Relaxed surfaces of Bi25GaO39 (P1)

Miller indices refer to the conventional cell with roughly a = 8.9 Å, b = 8.9 Å, c = 14.6 Å, alpha = 90.2°, beta = 90.1°, gamma = 109.6°. A slab's termination, or an adsorbate's site, needn't be the most stable one. Unless it was free, the lattice is the bulk crystal's, which may come from another functional.

A (-111) slab (50 Bi, 2 Ga and 78 O atoms), relaxed in r2SCAN with the first 53 atoms held:
130
Lattice="10.2352 0 0 4.9006 16.1472 0 0 0 28.5119" pbc="T T F"
O 9.536 5.344 11.526
O 7.981 2.561 11.572
O 9.365 8.045 12.149
O 8.005 10.814 12.116
O 8.796 14.003 12.164
O 2.038 3.752 12.35
O 4.218 7.847 12.311
O 3.241 0.896 12.632
Bi 3.405 9.727 12.624
O 5.769 12.921 12.643
O 0.503 1.126 12.719
O 5.058 3.023 12.676
Bi 6.944 15.101 12.723
Bi 6.905 4.155 12.844
O 11.81 14.348 12.98
Bi 10.004 9.821 13.058
Bi 8.801 0.616 13.283
Bi 5.184 0.879 13.375
Bi 6.625 11.298 13.604
Bi 10.371 5.885 13.722
Bi 3.662 6.074 13.776
Bi 1.732 2.454 13.945
O 11.843 8.677 13.91
Bi 9.988 13.262 13.875
O 10.159 3.792 14.201
O 5.646 5.719 14.234
Bi 7.083 7.586 14.161
Bi 13.69 13.166 14.174
O 8.391 5.965 14.392
O 7.192 2.995 14.533
O 14.41 15.081 14.52
O 8.774 9.064 14.663
O 9.355 15.039 14.73
O 7.945 12.351 14.79
O 4.435 1.575 15.349
O 3.043 4.421 15.387
O 3.78 7.533 15.433
O 9.528 1.424 15.61
O 12.054 13.451 15.573
O 10.99 6.308 15.906
O 13.317 10.543 15.915
O 4.878 12.711 15.853
Bi 8.835 3.344 15.977
Bi 12.145 8.641 15.965
O 10.562 10.796 15.952
Bi 5.096 3.33 16.233
O 6.799 7.825 16.2
Bi 6.587 14.133 16.175
Bi 8.66 10.232 16.592
Ga 1.858 5.024 16.699
Bi 4.956 10.646 16.807
Bi 10.04 15.65 16.801
Bi 13.658 15.914 16.916
O 6.731 4.352 7.11
Bi 5.288 2.473 7.208
Bi 8.832 2.877 7.454
Bi 2.153 4.231 7.736
O 10.875 2.74 7.825
O 5.553 0.571 8.016
O 3.374 2.591 8.009
Bi 8.744 9.535 8.021
O 4.244 5.301 8.644
O 9.675 11.389 8.596
Bi 6.47 5.216 8.949
O 8.399 1.417 8.96
O 8.874 4.315 8.98
O 10.618 9.038 9.018
O 7.18 10.227 9.233
O 5.928 3.059 9.348
O 8.327 7.691 9.342
O 14.251 14.107 9.262
O 5.404 7.689 9.414
O 9.783 14.215 9.351
Bi 4.295 0.008 9.562
Bi 11.648 10.834 9.584
Bi 15.058 15.934 9.696
O 1.779 4.576 9.766
Bi 3.632 6.837 10.045
Ga 7.045 1.791 10.168
Bi 8.712 12.589 10.224
Bi 10.114 7.228 10.312
Bi 5.098 12.464 10.516
Bi 10.101 3.556 10.596
Bi 6.612 8.858 10.697
O 6.498 14.947 10.727
O 5.925 0.499 10.896
Bi 3.637 3.434 10.922
Bi 12.159 14.164 10.862
O 4.945 10.298 11.122
O 10.59 12.004 11.06
O 12.054 9.496 11.273
O 4.363 5.35 11.421
O 13.429 12.451 11.363
O 13.816 15.653 11.426
Bi 5.086 6.995 17.15
Bi 11.785 12.064 17.121
O 6.87 2.208 17.244
Bi 8.944 6.721 17.379
Bi 2.12 1.575 17.528
O 11.014 3.719 17.503
O 9.666 8.612 17.493
O 9.981 13.587 17.51
O 8.107 15.731 17.589
O 5.221 15.065 17.681
O 4.273 8.702 17.945
O 6.862 12.903 17.919
O 3.803 2.828 17.978
O 2.826 5.701 18.176
O 4.18 11.658 18.475
O 8.981 1.094 18.698
O 9.304 11.176 18.655
O 7.212 7.012 18.812
O 13.147 14.184 18.882
O 6.075 0.052 19.101
O 8.398 4.272 19.094
Bi 8.694 13.02 19.056
O 10.335 6.348 19.151
Bi 4.905 13.421 19.177
Bi 7.095 2.037 19.299
Bi 12.198 7.352 19.371
O 1.495 1.821 19.493
O 5.572 4.656 19.607
Bi 10.453 3.983 19.654
Bi 3.548 4.308 19.821
Bi 7.28 5.647 20.28
Bi 11.764 14.773 20.352
Bi 10.051 0.683 20.554
O 2.842 6.147 20.777
O 9.419 2.547 21.018
O 12.97 16.116 21.255

A (1-12) slab (50 Bi, 2 Ga and 78 O atoms), relaxed in r2SCAN with the first 55 atoms held:
130
Lattice="10.2352 0 0 -0.1179 20.4622 0 0 0 25.963" pbc="T T F"
O 7.008 6.468 10.874
O 1.854 8.779 10.924
O 1.53 11.533 10.859
O 6.785 16.735 10.926
O 1.701 19.025 10.898
O 1.575 1.306 10.957
O 6.701 3.738 10.977
O 6.574 13.974 10.967
O 9.975 7.028 11.53
Bi 6.721 8.431 11.459
Bi 6.944 1.781 11.595
O 3.654 3.135 11.564
Bi 8.651 5.201 11.649
Bi 6.877 12.006 11.563
O 3.505 13.376 11.567
Bi 8.372 15.52 11.573
O 9.872 17.23 11.555
Bi 4.912 4.953 11.714
Bi 6.469 18.662 11.732
Bi 4.736 15.136 11.795
O 4.223 10.352 12.04
O 4.175 0.065 12.127
O 9.352 10.051 12.187
O 9.237 20.315 12.151
O 0.667 3.945 12.353
O 2.859 6.093 12.493
O 2.736 16.337 12.452
Bi 3.467 1.758 13.349
Bi 3.391 11.898 13.27
O 5.229 17.818 13.326
O 8.142 2.464 13.416
O 5.462 7.588 13.374
Bi -0.048 8.126 13.375
O 8.048 12.638 13.359
Bi 1.356 15.068 13.368
Bi 9.922 18.531 13.367
Ga 1.674 5.029 13.468
Bi 10.085 1.751 13.627
Bi 3.478 8.133 13.572
O 5.293 12.68 13.61
O 7.986 17.85 13.577
O 5.403 2.452 13.661
O 8.207 7.513 13.657
Bi 9.922 11.821 13.73
Bi 3.304 18.502 13.654
O 0.571 6.177 14.448
O 0.501 16.482 14.618
O 2.646 3.984 14.675
O 2.676 14.263 14.734
O 4.034 10.071 14.81
O 4.076 20.253 14.831
O 9.336 0.085 14.895
O 9.181 10.286 14.948
Bi 6.899 8.23 15.129
Bi 8.594 4.81 15.241
O 6.821 11.667 7.42
O 5.379 8.955 7.667
O 8.386 0.94 7.825
O 0.418 12.509 8.347
Bi 6.649 20.241 8.311
Ga 6.548 10.091 8.352
O 3.383 12.344 8.445
Bi 5.388 12.916 8.424
Bi 8.778 2.937 8.476
Bi 4.777 7.034 8.467
O 2.887 7.788 8.536
O 2.735 17.736 8.52
O 0.516 2.544 8.62
Bi 8.826 13.352 8.572
Bi 8.449 6.988 8.655
Bi 4.675 17.178 8.711
O 0.053 7.764 8.762
O 7.731 9.007 9.4
O 5.736 0.977 9.629
O 9.215 5.15 9.65
O 5.689 11.257 9.693
Bi 1.958 13.255 9.691
O 7.776 19.415 9.84
O 4.098 5.41 9.904
O 9.395 14.984 9.851
O 4.065 15.543 9.86
Bi 1.605 6.868 10.026
Bi 3.514 9.905 10.025
Bi 9.915 0.11 10.109
Bi 10.151 10.223 10.224
Bi 3.327 20.403 10.183
O 8.628 12.076 10.255
Bi 1.596 17.052 10.323
O 4.728 18.519 10.33
Bi 1.706 3.335 10.418
O 4.913 8.19 10.377
O 8.809 2.008 10.453
Bi 6.584 11.969 15.143
Bi 6.494 1.819 15.346
Bi 4.792 15.554 15.326
O 10.084 3.185 15.414
O 9.92 13.32 15.42
Bi 6.959 18.505 15.375
O 3.582 7.104 15.494
O 3.372 17.193 15.456
Bi 4.773 5.195 15.64
Bi 8.555 15.067 15.605
O 1.38 8.81 15.929
O 1.739 11.519 15.968
O 6.965 3.68 16.083
O 6.502 16.638 16.103
O 6.677 6.433 16.158
O 6.869 13.764 16.2
O 1.861 1.256 16.25
O 1.264 18.989 16.347
O 4.655 1.972 16.501
Bi 1.768 3.381 16.546
Bi 1.598 6.756 16.516
O 8.719 18.41 16.539
Bi 1.333 16.891 16.604
Bi 3.346 10.35 16.728
O 4.937 11.888 16.669
Bi 1.621 13.506 16.658
Bi 3.601 0.206 16.765
O 8.439 8.441 16.771
Bi 9.834 20.163 16.814
Bi 10.065 9.863 16.891
O 9.486 5.455 17.051
O 3.496 4.936 17.216
O 4.032 14.902 17.173
O 9.813 15.545 17.163
Bi 8.666 6.941 18.229
Bi 4.81 13.293 18.232
O 0.288 7.857 18.26
O 2.922 12.489 18.301
